Relaxed crystal structures

K2HfF6 (Fm-3m), relaxed in r2SCAN+rVV10:
{"group": "Fm-3m", "cell": {"a": 8.376}, "sites": [["K", "8c", 0.25, 0.25, 0.25], ["Hf", "4a", 0, 0, 0], ["F", "24e", 0.2376, 0, 0]]}

Tl2SiF6 (Fm-3m), relaxed in r2SCAN+rVV10:
{"group": "Fm-3m", "cell": {"a": 8.334}, "sites": [["Tl", "8c", 0.25, 0.25, 0.25], ["Si", "4a", 0, 0, 0], ["F", "24e", 0.2038, 0, 0]]}

Tl2TiF6 (Fm-3m), relaxed in r2SCAN+rVV10:
{"group": "Fm-3m", "cell": {"a": 8.451}, "sites": [["Tl", "8c", 0.25, 0.25, 0.25], ["Ti", "4a", 0, 0, 0], ["F", "24e", 0.2215, 0, 0]]}

Tl2SnF6 (Fm-3m), relaxed in r2SCAN+rVV10:
{"group": "Fm-3m", "cell": {"a": 8.545}, "sites": [["Tl", "8c", 0.25, 0.25, 0.25], ["Sn", "4a", 0, 0, 0], ["F", "24e", 0.2309, 0, 0]]}

Tl2GeF6 (Fm-3m), relaxed in r2SCAN+rVV10:
{"group": "Fm-3m", "cell": {"a": 8.406}, "sites": [["Tl", "8c", 0.25, 0.25, 0.25], ["Ge", "4a", 0, 0, 0], ["F", "24e", 0.2149, 0, 0]]}

Tl2ReF6 (Fm-3m), relaxed in r2SCAN+rVV10:
{"group": "Fm-3m", "cell": {"a": 8.495}, "sites": [["Tl", "8c", 0.25, 0.25, 0.25], ["Re", "4a", 0, 0, 0], ["F", "24e", 0.2307, 0, 0]]}

Tl2HfF6 (Fm-3m), relaxed in r2SCAN+rVV10:
{"group": "Fm-3m", "cell": {"a": 8.603}, "sites": [["Tl", "8c", 0.25, 0.25, 0.25], ["Hf", "4a", 0, 0, 0], ["F", "24e", 0.2322, 0, 0]]}

Tl2PbF6 (Fm-3m), relaxed in r2SCAN+rVV10:
{"group": "Fm-3m", "cell": {"a": 8.603}, "sites": [["Tl", "8c", 0.25, 0.25, 0.25], ["Pb", "4a", 0, 0, 0], ["F", "24e", 0.2407, 0, 0]]}

Cs2ThF6 (Fm-3m), relaxed in r2SCAN+rVV10:
{"group": "Fm-3m", "cell": {"a": 9.344}, "sites": [["Cs", "8c", 0.25, 0.25, 0.25], ["Th", "4a", 0, 0, 0], ["F", "24e", 0.2373, 0, 0]]}

Cs2PoF6 (Fm-3m), relaxed in r2SCAN+rVV10:
{"group": "Fm-3m", "cell": {"a": 9.211}, "sites": [["Cs", "8c", 0.25, 0.25, 0.25], ["Po", "4a", 0, 0, 0], ["F", "24e", 0.2321, 0, 0]]}

Cs2PuF6 (Fm-3m), relaxed in r2SCAN+rVV10:
{"group": "Fm-3m", "cell": {"a": 9.192}, "sites": [["Cs", "8c", 0.25, 0.25, 0.25], ["Pu", "4a", 0, 0, 0], ["F", "24e", 0.2323, 0, 0]]}

In2SiF6 (Fm-3m), relaxed in r2SCAN+rVV10:
{"group": "Fm-3m", "cell": {"a": 8.338}, "sites": [["In", "8c", 0.25, 0.25, 0.25], ["Si", "4a", 0, 0, 0], ["F", "24e", 0.2037, 0, 0]]}

Tl2ZrF6 (Fm-3m), relaxed in r2SCAN+rVV10:
{"group": "Fm-3m", "cell": {"a": 8.617}, "sites": [["Tl", "8c", 0.25, 0.25, 0.25], ["Zr", "4a", 0, 0, 0], ["F", "24e", 0.2332, 0, 0]]}
